Relaxed surfaces of SbTiFe2 (Fm-3m)

Miller indices refer to the conventional cell with roughly a = 6.0 Å. A slab's termination, or an adsorbate's site, needn't be the most stable one. Unless it was free, the lattice is the bulk crystal's, which may come from another functional.

A (110) slab (12 Fe, 6 Sb and 6 Ti atoms), relaxed in r2SCAN:
24
Lattice="4.3377 0 0 0 5.9238 0 0 0 25.5443" pbc="T T F"
Sb 0 0 7.208
Fe 2.169 1.501 7.289
Fe 2.169 4.422 7.29
Ti 0 2.962 7.481
Ti 2.169 0 9.481
Fe 0 1.47 9.498
Sb 2.169 2.962 9.54
Fe 0 4.453 9.498
Sb 0 0 11.679
Fe 2.169 1.479 11.692
Ti 0 2.962 11.691
Fe 2.169 4.444 11.692
Ti 2.169 0 13.853
Fe 0 1.483 13.852
Sb 2.169 2.962 13.866
Fe 0 4.441 13.852
Sb 0 0 16.005
Fe 2.169 1.491 16.047
Fe 2.169 4.432 16.047
Ti 0 2.962 16.063
Ti 2.169 0 18.064
Fe 0 1.461 18.255
Sb 2.169 2.962 18.337
Fe 0 4.463 18.255

A (111) slab (24 Fe, 12 Sb and 12 Ti atoms, net moment 1.5 μB), relaxed in r2SCAN:
48
Lattice="4.3377 0 0 0 14.6843 0 0 0 25.1993" pbc="T T F"
Sb 0 0.066 7.333
Sb 2.169 10.898 7.301
Fe 0 7.474 7.558
Fe 0 12.226 8.117
Fe 2.169 1.306 8.193
Fe 2.169 8.407 8.164
Ti 0 9.726 9.038
Ti 2.169 13.432 9.036
Ti 0 2.396 9.236
Ti 2.169 6.009 9.171
Fe 0 7.234 9.899
Fe 2.169 10.942 9.938
Fe 2.169 3.531 10.035
Fe 0 14.609 9.982
Sb 0 4.779 10.759
Sb 2.169 8.452 10.839
Sb 0 12.134 10.834
Sb 2.169 1.092 10.891
Fe 0 2.296 11.741
Fe 2.169 5.978 11.719
Fe 0 9.658 11.68
Fe 2.169 13.314 11.706
Ti 2.169 3.502 12.615
Ti 0 7.165 12.584
Ti 2.169 10.85 12.58
Ti 0 14.501 12.619
Fe 2.169 1.009 13.519
Fe 0 4.689 13.481
Fe 2.169 8.371 13.458
Fe 0 12.037 13.493
Sb 0 9.575 14.309
Sb 0 2.215 14.361
Sb 2.169 5.888 14.44
Sb 2.169 13.217 14.365
Fe 0 7.136 15.164
Fe 2.169 10.742 15.217
Fe 2.169 3.434 15.3
Fe 0 14.409 15.261
Ti 0 4.659 16.028
Ti 2.169 8.271 15.963
Ti 2.169 0.941 16.161
Ti 0 11.919 16.163
Fe 0 2.261 17.036
Fe 0 9.361 17.007
Fe 2.169 13.125 17.083
Fe 2.169 3.193 17.642
Sb 2.169 10.601 17.867
Sb 0 14.454 17.898

A (311) slab (24 Fe, 12 Sb and 12 Ti atoms, net moment 3.9 μB), relaxed in r2SCAN:
48
Lattice="7.3421 0 0 -2.2167 8.2346 0 0 0 25.7613" pbc="T T F"
Sb 0.116 0.004 7.256
Fe 6.184 4.167 7.645
Fe 2.798 7.516 7.971
Ti 1.122 2.638 8.39
Ti 0.242 6.755 8.356
Fe 6.157 1.811 8.662
Fe 5.105 6.001 8.693
Sb 3.632 1.203 9.097
Sb 2.602 5.181 9.069
Fe 0.098 4.537 9.64
Fe 1.195 0.412 9.661
Ti 4.947 3.747 10.047
Ti 3.861 7.894 10.159
Fe 1.376 7.131 10.501
Fe 2.43 3.016 10.566
Sb -0.031 2.284 11.06
Sb -1.102 6.411 11.076
Fe 4.837 1.534 11.476
Fe 3.748 5.646 11.463
Ti 1.296 4.918 11.949
Ti 2.401 0.8 11.952
Fe 7.257 0.06 12.447
Fe 6.13 4.169 12.39
Sb 3.67 3.432 12.882
Sb 2.563 7.54 12.879
Fe 1.194 2.678 13.314
Fe 0.104 6.803 13.371
Ti 6.05 1.937 13.81
Ti 4.938 6.054 13.812
Fe 3.614 1.203 14.286
Fe 2.486 5.327 14.298
Sb 1.139 0.453 14.701
Sb -0.006 4.561 14.686
Fe 3.803 7.956 15.195
Fe 4.858 3.841 15.261
Ti 2.373 3.078 15.603
Ti 1.286 7.226 15.715
Fe -0.087 2.326 16.101
Fe -1.206 6.435 16.121
Sb 4.818 1.534 16.664
Sb 3.632 5.791 16.692
Fe 2.293 0.927 17.099
Fe 1.129 4.971 17.068
Ti -0.014 0.099 17.372
Ti 5.992 4.217 17.406
Fe 3.436 3.456 17.791
Fe 0.049 6.806 18.117
Sb 0.992 2.734 18.505

A (331) slab (32 Fe, 16 Sb and 16 Ti atoms, net moment 0.5 μB), relaxed in r2SCAN with the first 28 atoms held:
64
Lattice="4.3377 0 0 0 18.293 0 0 0 26.9909" pbc="T T F"
Fe 0 6.679 11.213
Fe 2.169 15.826 11.213
Sb 2.169 8.118 11.564
Sb 0 17.264 11.564
Fe 2.169 0.41 11.915
Fe 0 9.557 11.915
Ti 0 1.849 12.266
Ti 2.169 10.995 12.266
Fe 2.169 3.288 12.618
Fe 0 12.434 12.618
Sb 0 4.726 12.969
Sb 2.169 13.873 12.969
Fe 2.169 6.165 13.32
Fe 0 15.311 13.32
Ti 0 7.604 13.671
Ti 2.169 16.75 13.671
Fe 2.169 9.042 14.022
Fe 0 18.189 14.022
Sb 2.169 1.335 14.373
Sb 0 10.481 14.373
Fe 0 2.773 14.725
Fe 2.169 11.92 14.725
Ti 2.169 4.212 15.076
Ti 0 13.358 15.076
Fe 0 5.651 15.427
Fe 2.169 14.797 15.427
Sb 2.169 7.089 15.778
Sb 0 16.236 15.778
Sb 0 0.051 7.319
Fe 2.169 1.528 7.623
Ti 0 2.903 8.221
Fe 2.169 4.324 8.358
Sb 0 5.808 8.628
Sb 2.169 14.872 8.74
Fe 0 16.35 9.028
Fe 2.169 7.225 9.066
Ti 2.169 17.795 9.411
Ti 0 8.598 9.58
Fe 0 0.94 9.825
Fe 2.169 10.073 9.767
Sb 0 11.504 10.069
Sb 2.169 2.37 10.193
Fe 0 3.831 10.501
Fe 2.169 12.924 10.475
Ti 2.169 5.258 10.844
Ti 0 14.369 10.818
Fe 0 8.536 16.078
Fe 2.169 17.676 16.151
Ti 2.169 9.918 16.397
Ti 0 0.797 16.501
Fe 2.169 2.229 16.856
Fe 0 11.368 16.887
Sb 0 3.685 17.135
Sb 2.169 12.799 17.292
Fe 2.169 5.147 17.518
Fe 0 14.27 17.581
Ti 0 6.552 17.798
Ti 2.169 15.738 17.759
Fe 0 17.119 18.298
Sb 2.169 0.249 18.732
Fe 0 1.776 18.978
Ti 2.169 3.163 19.169
Fe 0 4.679 19.614
Fe 2.169 5.764 19.77

A (221) slab (24 Fe, 12 Sb and 12 Ti atoms, net moment 0.6 μB), relaxed in r2SCAN with the first 20 atoms held:
48
Lattice="4.3377 0 0 0 12.6166 0 0 0 27.429" pbc="T T F"
Ti 2.169 4.817 11.423
Sb 0 11.125 11.423
Fe 0 6.208 11.932
Fe 2.169 12.516 11.932
Ti 0 1.29 12.442
Sb 2.169 7.598 12.442
Fe 2.169 2.681 12.951
Fe 0 8.989 12.951
Sb 0 4.071 13.46
Ti 2.169 10.38 13.46
Fe 2.169 5.462 13.969
Fe 0 11.77 13.969
Sb 2.169 0.544 14.478
Ti 0 6.853 14.478
Fe 0 1.935 14.987
Fe 2.169 8.243 14.987
Ti 2.169 3.326 15.497
Sb 0 9.634 15.497
Fe 0 4.716 16.006
Fe 2.169 11.025 16.006
Sb 0 0.05 7.32
Fe 2.169 1.485 7.787
Sb 2.169 9.061 8.337
Ti 0 2.771 8.539
Fe 2.169 4.174 8.831
Fe 0 10.497 8.8
Sb 0 5.585 9.298
Ti 2.169 11.888 9.334
Fe 0 0.654 9.911
Fe 2.169 6.941 9.855
Sb 2.169 2.029 10.439
Ti 0 8.335 10.36
Fe 0 3.435 10.919
Fe 2.169 9.745 10.891
Ti 0 12.378 16.53
Sb 2.169 6.144 16.61
Fe 2.169 1.148 17.045
Fe 0 7.517 16.992
Ti 2.169 8.873 17.45
Sb 0 2.565 17.483
Fe 2.169 3.974 18.034
Fe 0 10.223 18.104
Ti 0 5.331 18.478
Sb 2.169 11.581 18.68
Fe 0 0.455 19.103
Ti 2.169 1.807 19.448
Fe 0 3.262 20.063
Fe 2.169 4.318 20.346

A (210) slab (32 Fe, 16 Sb and 16 Ti atoms, net moment 0.2 μB), relaxed in r2SCAN with the first 20 atoms held:
64
Lattice="7.3421 0 0 2.2167 11.147 0 0 0 25.5951" pbc="T T F"
Ti 3.498 1.608 11.436
Sb 2.217 4.395 11.436
Ti 8.277 7.182 11.436
Sb 6.996 9.969 11.436
Fe 1.022 2.158 12.117
Fe 7.083 4.945 12.117
Fe 5.801 7.731 12.117
Fe 4.52 10.518 12.117
Sb 5.888 2.707 12.798
Ti 4.606 5.494 12.798
Sb 3.325 8.281 12.798
Ti 9.386 11.067 12.798
Fe 4.693 0.47 13.478
Fe 3.412 3.257 13.478
Fe 2.13 6.043 13.478
Fe 8.191 8.83 13.478
Sb 2.217 1.019 14.159
Ti 0.935 3.806 14.159
Sb 6.996 6.593 14.159
Ti 5.715 9.38 14.159
Sb 1.198 3.814 7.272
Ti 2.344 1.035 7.469
Fe 5.677 9.581 7.619
Fe 7.338 1.574 8.023
Fe 3.428 10.156 8.028
Fe 6.086 4.344 8.141
Sb 4.791 2.14 8.588
Sb 2.242 7.818 8.563
Ti 3.539 4.904 8.747
Ti 8.199 10.544 8.756
Fe 8.363 5.572 9.273
Fe 2.338 2.72 9.407
Fe 7.133 8.3 9.356
Fe 5.77 11.136 9.39
Sb 5.86 6.141 9.999
Ti 4.618 8.859 10.041
Ti 7.192 3.277 10.087
Sb 1.104 0.509 10.153
Fe 5.948 1.042 10.724
Fe 4.694 3.843 10.698
Fe 3.385 6.623 10.714
Fe 2.125 9.414 10.713
Fe 7.105 1.587 14.863
Fe 5.811 4.362 14.865
Fe 4.55 7.153 14.887
Fe 3.242 9.922 14.914
Sb 3.333 4.9 15.447
Ti 2.068 7.667 15.507
Ti 4.587 2.095 15.557
Sb 8.084 10.549 15.588
Fe 2.086 2.705 16.217
Fe 8.204 5.408 16.18
Fe 5.604 10.975 16.225
Fe 6.936 8.284 16.281
Ti 0.987 0.375 16.816
Ti 5.765 6.029 16.865
Sb 6.923 3.192 16.98
Sb 4.511 8.784 17.097
Fe 1.974 9.222 17.445
Fe 4.371 3.828 17.58
Fe 3.269 6.455 17.565
Fe 3.313 1.747 17.98
Ti 2.061 4.309 18.104
Sb 8.132 7.016 18.303

A (211) slab (40 Fe, 20 Sb and 20 Ti atoms, net moment 0.1 μB), relaxed in r2SCAN with the first 24 atoms held:
80
Lattice="8.6755 0 0 4.3377 10.505 0 0 0 26.9302" pbc="T T F"
Ti 4.338 1.912 12.242
Ti 8.675 1.912 12.242
Fe 4.338 4.538 12.242
Fe 8.675 4.538 12.242
Sb 4.338 7.165 12.242
Sb 8.675 7.165 12.242
Fe 4.338 9.791 12.242
Fe 8.675 9.791 12.242
Fe 2.169 1.077 13.465
Fe 6.507 1.077 13.465
Sb 2.169 3.703 13.465
Sb 6.507 3.703 13.465
Fe 6.507 6.329 13.465
Fe 10.844 6.329 13.465
Ti 6.507 8.956 13.465
Ti 10.844 8.956 13.465
Sb 4.338 0.242 14.688
Sb 8.675 0.242 14.688
Fe 4.338 2.868 14.688
Fe 8.675 2.868 14.688
Ti 4.338 5.494 14.688
Ti 8.675 5.494 14.688
Fe 4.338 8.121 14.688
Fe 8.675 8.121 14.688
Sb 8.675 0.233 7.254
Fe 8.675 2.988 7.282
Ti 8.675 5.467 7.503
Fe 4.338 0.109 7.646
Sb 6.476 7.159 8.422
Sb 10.875 7.159 8.422
Fe 2.076 4.493 8.524
Fe 6.599 4.493 8.524
Fe 6.543 9.797 8.487
Fe 10.808 9.797 8.487
Ti 2.125 1.863 8.609
Ti 6.55 1.863 8.609
Sb 4.338 3.595 9.654
Fe 4.338 6.203 9.677
Ti 4.338 8.839 9.73
Ti 8.675 8.845 9.723
Fe 4.338 0.957 9.756
Fe 8.675 0.961 9.793
Fe 8.675 6.206 9.766
Sb 8.675 3.59 9.878
Sb 2.171 0.107 11.034
Sb 6.505 0.107 11.034
Fe 2.198 2.723 10.997
Fe 6.478 2.723 10.997
Ti 6.493 5.385 11
Ti 10.858 5.385 11
Fe 6.5 7.986 10.974
Fe 10.851 7.986 10.974
Ti 2.168 2.006 15.904
Ti 6.508 2.006 15.904
Fe 2.157 4.69 15.939
Fe 6.519 4.69 15.939
Sb 6.493 7.296 15.899
Sb 10.857 7.296 15.899
Fe 6.497 9.924 15.942
Fe 10.854 9.924 15.942
Fe 8.675 6.44 17.147
Ti 8.675 9.045 17.091
Fe 4.338 1.163 17.19
Fe 8.675 1.227 17.203
Sb 8.675 3.824 17.245
Sb 4.338 3.858 17.194
Fe 4.338 6.442 17.216
Ti 4.338 9.071 17.21
Fe 2.21 2.843 18.233
Fe 6.465 2.843 18.233
Ti 6.504 5.57 18.321
Ti 10.847 5.57 18.321
Fe 6.59 8.148 18.45
Fe 10.761 8.148 18.45
Sb 2.072 0.256 18.519
Sb 6.604 0.256 18.519
Fe 4.338 7.511 19.296
Ti 4.338 1.972 19.359
Fe 8.675 9.79 19.401
Sb 8.675 7.156 19.711
